Relaxed structures: amorphous Ge33Si17Ga6Se44

A learned potential made each cell by melting and quenching, and set its density. DFT then relaxed only the atoms.

A cell of the glass (Ga4Ge26Se35Si14), relaxed in r2SCAN-D3:
79
Lattice="12.8301 0 0 0 12.8301 0 0 0 12.8301" pbc="T T T"
Ge 7.28 0.221 0.153
Ga 12.742 2.272 0.486
Ge 2.303 9.952 0.547
Ge 4.093 3.533 0.709
Ga 3.589 11.993 0.678
Se 11.569 0.282 0.999
Se 8.886 9.389 1.282
Se 11.545 4.238 1.506
Ge 2.193 2.279 1.762
Se 1.801 6.39 1.91
Se 6.511 6.613 1.851
Ge 6.838 10.48 1.96
Si 5.152 4.947 2.346
Se 7.294 12.746 2.545
Ge 2.064 8.696 2.644
Se 3.178 0.306 2.736
Se 11.277 7.431 3.267
Si 9.829 9.179 3.329
Se 6.198 2.93 3.511
Si 10.89 3.804 3.59
Se 9.946 1.722 3.866
Ga 5.906 9.392 3.971
Se 11.266 10.824 3.992
Ge 2.183 3.525 4.123
Ge 3.654 5.658 4.099
Ge 0.047 9.033 4.075
Ge 3.794 8.19 4.319
Se 9.208 5.075 4.528
Si 8.285 3.011 4.709
Se 12.77 4.491 4.938
Se 8.143 8.785 4.892
Se 5.634 11.502 5.336
Si 5.409 3.016 5.749
Se 5.407 5.328 6.014
Se 2.236 0.102 6.142
Ge 3.067 2.408 6.192
Se 0.677 8.716 6.361
Si 2.953 9.066 6.387
Ge 8.069 11.017 6.352
Se 7.36 2.216 6.663
Si 3.825 11.356 6.785
Si 12.63 4.085 7.291
Se 11.678 1.984 7.356
Se 10.068 7.002 7.464
Se 10.949 10.75 7.734
Ge 2.125 3.969 7.921
Ge 3.938 5.654 8.033
Se 3.942 8.071 8.202
Se 7.507 9.604 8.271
Si 9.675 8.994 8.583
Si 11.657 5.796 8.673
Se 4.616 11.943 8.811
Se 0.696 7.002 9.176
Ge 2.459 0.255 9.527
Si 11.735 1.257 9.592
Si 11.924 11.647 9.619
Se 5.593 2.734 9.933
Se 1.186 10.665 9.858
Se 9.463 1.097 10.118
Si 5.111 5 10.119
Ge 2.25 2.993 10.166
Ge 8.649 3.577 10.18
Se 6.773 6.472 10.437
Ge 10.9 4.667 10.65
Se 9.768 8.674 10.844
Ge 12.739 3.02 10.958
Ge 0.247 7.277 11.529
Ge 3.276 4.752 11.602
Ge 10.869 10.741 11.589
Se 3.102 0.753 11.879
Ge 0.291 9.708 11.946
Se 3.776 8.453 12.218
Ge 5.922 2.306 12.345
Ga 9.712 12.798 12.336
Ge 10.886 6.509 12.407
Si 2.334 6.718 12.493
Ge 7.941 6.08 12.635
Se 5.867 11.044 12.642
Se 8.063 3.546 12.714

A cell of the glass (Ga6Ge26Se35Si13), relaxed in r2SCAN-D3:
80
Lattice="12.8738 0 0 0 12.8738 0 0 0 12.8738" pbc="T T T"
Se 6.036 7.013 0.247
Ge 2.509 0.563 0.281
Ge 8.746 3.472 0.495
Se 10.577 1.729 0.682
Se 6.986 1.771 0.749
Si 8.709 0.304 0.784
Se 2.622 6.336 0.959
Ge 6.546 9.324 1.132
Se 4.475 12.285 1.122
Si 9.775 5.713 1.184
Ge 0.206 7.103 1.205
Se 11.924 4.94 1.383
Se 11.418 10.265 1.632
Ga 2.998 4.002 1.687
Si 4.766 6.554 2.077
Ge 1.638 0.973 2.658
Se 8.354 12.103 2.715
Se 5.082 4.476 2.877
Ga 12.867 8.806 3.017
Se 8.906 6.591 3.106
Se 2.107 9.943 3.136
Se 1.448 3.179 3.309
Si 10.369 11.181 3.361
Se 5.019 8.157 3.635
Se 8.996 2.918 3.847
Se 11.601 0.082 4.307
Se 4.477 1.206 4.549
Si 9.484 4.958 4.644
Ge 2.399 0.047 4.813
Se 9.711 9.812 5.039
Se 11.722 4.971 5.193
Ge 11.873 8.828 5.31
Ge 2.489 10.516 5.428
Ge 5.453 6.629 5.47
Se 7.815 12.624 5.74
Ga 8.696 2.105 6.142
Si 5.506 12.803 6.137
Ge 4.886 10.426 6.279
Si 12.354 12.312 6.403
Se 0.929 1.362 6.492
Si 8.221 5.5 6.651
Ge 11.472 6.756 6.734
Si 0.448 10.187 6.704
Se 6.716 3.549 6.78
Se 3.485 6.869 6.853
Ge 7.183 7.677 6.982
Ge 10.521 2.337 7.853
Ge 5.762 1.452 7.984
Ga 8.476 11.846 7.976
Se 0.538 6.732 8.082
Se 10.872 12.64 8.142
Se 9.907 5.444 8.283
Se 8.811 9.444 8.289
Si 2.006 1.314 8.632
Se 3.805 2.663 8.678
Ge 4.295 10.709 8.652
Ga 0.815 9.119 8.872
Si 4.004 6.91 9.139
Se 2.223 12.008 9.112
Ge 6.429 7.132 9.31
Ge 7.245 0.359 9.635
Si 3.085 8.972 9.715
Ge 9.217 1.842 9.944
Ge 7.222 9.329 10.138
Se 0.54 1.938 10.217
Ge 0.369 5.38 10.197
Ga 8.506 6.139 10.324
Se 2.865 5.423 10.433
Ge 5.839 11.37 10.388
Se 12.158 9.56 10.658
Se 8.127 3.762 11.006
Ge 10.926 0.484 11.329
Ge 0.781 12.446 11.316
Ge 12.329 7.379 11.658
Se 8.995 11.707 11.896
Se 2.947 9.56 11.971
Ge 9.86 7.2 12.148
Ge 8.393 9.211 12.315
Si 4.962 10.602 12.511
Se 3.238 2.745 12.589

A cell of the glass (Ga4Ge27Se36Si14), relaxed in r2SCAN-D3:
81
Lattice="12.9398 0 0 0 12.9398 0 0 0 12.9398" pbc="T T T"
Ge 10.748 10.804 0.036
Se 12.512 7.133 0.052
Ga 4.723 8.739 0.385
Se 10.381 0.262 0.64
Ge 0.799 3.87 0.764
Se 9.744 4.713 1.008
Se 1.075 1.428 1.189
Si 8.806 6.813 1.222
Se 5.05 11.002 1.167
Si 12.069 0.602 2.121
Se 0.296 9.925 2.15
Se 6.629 3.831 2.19
Si 6.807 6.092 2.319
Se 4.872 7.258 2.278
Ge 12.05 7.71 2.373
Se 9.764 8.399 2.566
Se 6.869 0.235 2.817
Ge 6.872 10.691 2.944
Ge 3.43 1.896 3.107
Ge 0.753 4.596 3.141
Ga 2.309 9.507 3.597
Si 12.4 11.671 3.553
Se 11.392 2.134 3.685
Ge 4.445 10.748 3.753
Ge 5.567 3.079 4.291
Se 10.277 11.306 4.306
Se 2.064 7.255 4.441
Ge 12.632 6.449 4.47
Se 2.157 3.493 4.56
Ge 7.182 6.285 4.646
Ge 3.238 12.774 4.609
Ge 7.526 1.255 4.873
Ge 10.006 0.662 5.05
Se 9.378 5.515 5.27
Ge 1.145 11.57 5.277
Se 5.419 5.088 5.639
Se 7.275 8.309 5.891
Se 6.866 12.165 6.256
Ge 1.468 8.916 6.416
Se 3.911 8.921 6.611
Si 9.079 7.202 6.761
Ge 4.068 0.369 6.926
Se 10.953 8.466 7.099
Si 11.09 0.926 7.207
Se 10.792 3.192 7.199
Si 0.368 12.833 7.254
Se 1.847 1.653 7.495
Se 5.922 2.9 8.201
Se 2.766 5.142 8.213
Si 7.683 11.963 8.361
Se 7.813 9.744 8.81
Ge 8.386 6.165 8.884
Ga 3.983 11.708 8.888
Ge 9.755 0.057 9.029
Ge 4.41 9.177 8.957
Ge 10.188 9.492 9.141
Ge 9.817 3.986 9.266
Se 12.674 5.899 9.289
Ge 5.932 6.968 9.313
Ge 4.769 4.696 9.393
Se 0.541 9.21 9.402
Ge 0.412 11.631 9.403
Ga 2.062 1.888 9.972
Si 6.509 1.845 10.119
Se 6.195 12.492 10.082
Si 1.874 5.961 10.215
Si 2.504 8.278 10.222
Se 8.894 1.943 10.409
Se 9.795 7.39 10.545
Ge 11.095 11.473 10.47
Se 12.645 2.144 10.645
Si 11.826 4.267 10.606
Se 2.293 12.434 10.708
Ge 3.654 3.414 11.169
Se 6.204 7.242 11.799
Se 5.673 2.434 12.104
Si 8.318 8.107 12.233
Se 2.593 9.102 12.348
Ge 2.689 5.221 12.54
Se 8.295 10.327 12.513
Si 11.765 4.971 12.874

A cell of the glass (Ga4Ge26Se34Si13), relaxed in r2SCAN-D3:
77
Lattice="12.7204 0 0 0 12.7204 0 0 0 12.7204" pbc="T T T"
Se 11.413 8.986 0.01
Se 4.162 7.097 0.091
Si 8.818 4.175 0.487
Se 10.603 5.583 0.644
Si 6.347 6.703 0.61
Se 5.834 11.854 0.62
Ge 12.165 0.374 0.721
Si 3.124 5.097 0.764
Se 7.604 8.598 1.049
Si 12.582 10.683 1.04
Ge 9.53 0.404 1.074
Ge 12.344 4.017 1.276
Se 2.017 9.849 1.332
Se 5.947 2.309 1.835
Se 1.219 5.79 1.822
Si 7.549 3.826 2.446
Ge 5.347 10.252 2.396
Ge 4.48 4.081 2.535
Se 0.615 0.894 2.825
Se 6.316 5.839 2.809
Se 11.389 10.41 3.025
Se 3.832 12.309 3.301
Se 9.92 1.558 3.447
Si 2.306 10.595 3.485
Ge 11.503 3.488 3.62
Se 7.258 11.129 3.926
Si 0.311 11.635 3.96
Se 10.056 5.387 4.145
Ge 8.256 3.007 4.573
Se 2.94 8.754 4.712
Ge 4.213 3.64 5.028
Ga 5.431 12.146 5.135
Se 6 1.816 5.552
Se 9.621 8.31 5.703
Ge 2.086 2.627 5.892
Ge 12.354 2.901 5.871
Ga 7.563 9.642 5.851
Se 4.93 5.888 6.047
Ge 9.058 4.666 6.24
Ge 0.099 11.987 6.25
Ge 10.99 0.828 6.272
Ge 5.761 8.178 6.736
Ge 2.2 0.308 6.836
Se 0.882 6.527 6.827
Si 3.58 9.267 6.928
Ge 4.19 11.559 7.133
Ge 8.666 0.777 7.218
Ga 6.876 5.3 7.357
Si 8.578 11.038 7.548
Si 10.185 9.34 7.631
Ge 12.453 10.091 7.627
Ge 10.907 3.708 7.697
Si 1.509 8.488 7.832
Ge 5.385 2.069 8.166
Ge 3.019 2.984 8.189
Se 6.99 7.296 8.577
Se 10.597 1.496 8.718
Se 7.121 3.448 8.868
Se 1.774 1.109 9.124
Ga 0.677 5.797 9.084
Ge 5.182 12.514 9.171
Ge 7.191 11.138 9.445
Se 10.184 8.055 9.554
Se 11.425 4.739 9.773
Se 2.783 4.781 9.826
Se 12.406 11.185 9.815
Se 1.298 7.992 10.178
Si 11.925 9.12 10.547
Se 5.833 9.417 10.544
Ge 3.384 12.715 10.941
Se 8.753 11.355 11.304
Se 4.495 2.163 11.38
Ge 2.496 3.335 11.901
Se 7.251 5.25 11.868
Ge 0.008 2.478 11.97
Se 9.158 2.251 12.117
Si 6.994 10.284 12.261

A cell of the glass (Ga6Ge26Se35Si13), relaxed in r2SCAN-D3:
80
Lattice="12.8738 0 0 0 12.8738 0 0 0 12.8738" pbc="T T T"
Ge 12.753 2.774 0.132
Ge 0.32 9.65 0.507
Ge 10.731 12.598 0.515
Ge 4.556 8.48 0.725
Ge 1.527 1.06 0.765
Ge 11.066 6.889 0.821
Se 8.703 7.45 1.206
Si 8.612 9.682 1.194
Si 0.079 12.029 1.341
Ga 6.278 10.151 1.367
Ge 6.337 12.631 1.355
Se 4.777 3.074 1.634
Ge 7.205 4.252 1.783
Se 1.6 5.524 1.899
Se 2.519 9.292 1.899
Ge 8.829 12.809 2.035
Se 4.948 6.528 2.101
Si 12.554 4.11 2.199
Se 10.53 5.042 2.387
Se 12.254 8.541 2.691
Si 1.433 7.518 2.959
Se 9.32 10.706 3.12
Ge 5.611 1.28 3.151
Ge 1.591 1.25 3.303
Se 0.245 12.168 3.631
Si 7.544 2.586 3.665
Se 9.444 1.362 3.842
Ga 5.565 9.93 3.763
Se 0.093 2.959 4.119
Ge 5.053 7.391 4.36
Ge 3.726 1.184 4.706
Se 3.7 3.83 4.714
Se 3.525 10.933 4.737
Se 2.538 7.447 5.073
Se 6.85 11.487 5.45
Ge 5.551 5.147 5.62
Se 8.411 8.236 5.789
Ge 7.235 3.35 5.933
Se 12.244 8.217 6.139
Se 10.644 5.318 6.154
Ge 2.288 5.111 6.419
Si 4.794 11.196 6.601
Si 8.378 10.307 6.777
Se 10.442 11.186 6.759
Si 10.279 7.421 6.857
Ge 4.391 0.623 7.053
Se 10.836 2.285 7.191
Si 9.213 3.876 7.153
Se 1.489 10.612 7.635
Se 4.489 5.694 7.722
Ge 6.27 2.03 7.816
Se 2.291 1.327 8.036
Se 5.023 9.436 8.022
Ga 10.002 0.235 8.092
Ga 0.3 8.644 8.308
Si 7.136 10.031 8.759
Si 7.918 0.709 9.145
Ga 5.022 3.673 9.189
Se 1.639 6.723 9.178
Ge 10.018 7.687 9.251
Ga 1.435 12.247 9.287
Ge 0.587 4.335 9.384
Ge 8.84 4.208 9.554
Se 11.904 0.004 9.927
Ge 2.753 2.894 9.962
Se 7.785 8.22 9.998
Se 11.656 9.148 10.047
Se 6.837 11.843 10.178
Se 10.459 5.675 10.466
Se 6.689 4.772 10.72
Ge 8.992 2.128 10.801
Se 2.941 11.874 11.073
Se 3.832 7.598 11.538
Si 11.104 1.365 11.672
Ge 1.381 7.22 11.733
Si 3.132 1.161 11.796
Se 1.131 4.478 11.838
Ge 7.336 2.968 12.396
Se 9.936 10.539 12.387
Ge 5.396 1.482 12.694

A cell of the glass (Ga4Ge26Se35Si14), relaxed in r2SCAN-D3:
79
Lattice="12.8301 0 0 0 12.8301 0 0 0 12.8301" pbc="T T T"
Se 5.389 1.937 0.357
Si 0.611 4.869 0.485
Ge 7.852 1.032 0.628
Si 7.393 9.316 0.585
Ge 0.235 11.775 0.597
Se 11.18 5.107 0.69
Se 7.214 5.236 0.835
Se 5.861 10.971 0.906
Se 2.71 12.217 0.878
Ge 12.215 1.376 1.071
Se 1.321 2.884 1.357
Ge 3.616 9.894 1.382
Se 1.533 6.538 1.781
Se 7.72 8.294 2.67
Ge 8.383 2.076 2.915
Si 11.492 4.437 2.874
Ge 10.865 2.143 2.971
Ge 7.716 4.473 3.017
Si 0.787 5.403 3.69
Se 9.743 5.696 3.819
Se 5.222 0.257 4.117
Se 4.463 3.612 4.129
Se 4.496 7.053 4.09
Se 11.353 8.976 4.071
Ge 4.909 10.7 4.098
Se 8.824 11.663 4.109
Si 7.253 9.971 4.227
Si 5.985 5.348 4.488
Se 0.547 12.403 4.493
Si 3.036 5.333 4.745
Ge 7.47 0.715 4.801
Si 12.072 1.377 4.86
Ge 12.729 7.273 5.063
Ge 2.321 1.158 5.22
Se 0.664 3.03 5.525
Se 1.716 8.558 5.872
Ga 9.488 5.104 6.216
Si 10.409 9.064 6.158
Si 8.069 9.278 6.385
Se 10.646 0.95 6.598
Ge 7.115 5.539 6.656
Se 4.369 10.649 6.736
Se 3.01 5.057 7.019
Se 11.075 6.945 7.004
Ge 7.001 0.973 7.328
Se 11.509 10.672 7.362
Ge 10.264 3.114 7.51
Ge 6.072 3.495 7.547
Ge 2.627 7.311 7.814
Ge 7.019 7.691 7.858
Se 7.784 11.05 7.893
Se 2.897 1.198 8.011
Ge 4.754 8.627 8.065
Ge 4.852 12.661 8.128
Se 12.186 4.119 8.529
Ge 0.396 8.489 8.508
Ge 8.53 2.132 9
Ge 9.918 11.339 9.137
Se 1.746 10.478 9.301
Se 5.247 4.195 9.707
Si 8.105 7.61 10.094
Ga 3.968 9.719 10.09
Se 9.06 5.523 10.18
Ga 1.865 1.368 10.306
Si 7.416 3.878 10.315
Si 0.155 3.132 10.412
Se 5.231 11.861 10.443
Ge 9.893 9.261 10.581
Ge 9.172 0.515 10.829
Se 11.966 7.995 10.872
Se 12.732 12.634 10.944
Se 1.224 5.1 11.157
Ge 11.35 1.751 11.61
Ge 0.924 9.732 11.592
Se 6.5 8.024 11.688
Ga 3.732 0.617 11.754
Se 3.14 8.481 11.976
Si 7.278 3.218 12.589
Se 9.457 10.083 12.823
